Relaxed surfaces of Ba10Ni5O17 (Immm)

Miller indices refer to the conventional cell with roughly a = 19.9 Å, b = 3.9 Å, c = 13.2 Å. A slab's termination, or an adsorbate's site, needn't be the most stable one. Unless it was free, the lattice is the bulk crystal's, which may come from another functional.

A (001) slab (20 Ba, 10 Ni and 34 O atoms, net moment 2.6 μB), relaxed in r2SCAN:
64
Lattice="3.9456 0 0 0 19.8893 0 0 0 26.231" pbc="T T F"
Ba 1.973 9.944 7.845
Ba 1.973 2.02 7.895
Ba 1.973 17.871 7.896
O 0 0.002 8.034
O 0 3.767 7.956
O 0 8.053 7.953
O 0 11.836 7.953
O 0 16.123 7.957
Ba 1.973 5.971 8.058
Ba 1.973 13.917 8.059
Ni 0 0.003 9.832
O 1.973 0 9.81
O 1.973 3.718 9.839
O 0 5.94 9.823
Ni 0 7.896 9.835
O 1.973 8.173 9.814
O 1.973 11.716 9.815
Ni 0 11.993 9.836
O 0 13.948 9.823
O 1.973 16.171 9.839
Ni 0 3.983 9.859
Ni 0 15.905 9.859
O 0 0.001 11.645
Ba 1.973 5.945 11.666
Ba 1.973 9.944 11.738
Ba 1.973 13.943 11.666
Ba 1.973 1.996 11.808
O 0 3.842 11.799
O 0 8.03 11.768
O 0 11.859 11.768
O 0 16.047 11.799
Ba 1.973 17.892 11.808
O 1.973 6.102 14.432
Ba 0 7.948 14.423
Ba 0 11.941 14.423
O 1.973 13.786 14.432
Ba 0 0 14.493
O 1.973 1.914 14.463
O 1.973 17.974 14.463
Ba 0 3.999 14.565
O 1.973 9.946 14.586
Ba 0 15.89 14.566
O 0 1.771 16.416
Ni 1.973 2.048 16.395
O 1.973 4.004 16.408
Ni 1.973 5.961 16.372
O 0 6.227 16.392
O 0 9.944 16.421
Ni 1.973 9.947 16.399
O 0 13.663 16.392
Ni 1.973 13.928 16.372
O 1.973 15.885 16.408
Ni 1.973 17.84 16.396
O 0 18.118 16.417
Ba 0 3.972 18.172
O 1.973 9.946 18.197
Ba 0 15.916 18.173
O 1.973 1.892 18.278
O 1.973 6.178 18.274
Ba 0 7.926 18.336
Ba 0 11.964 18.336
O 1.973 13.712 18.275
O 1.973 17.998 18.278
Ba 0 0 18.386
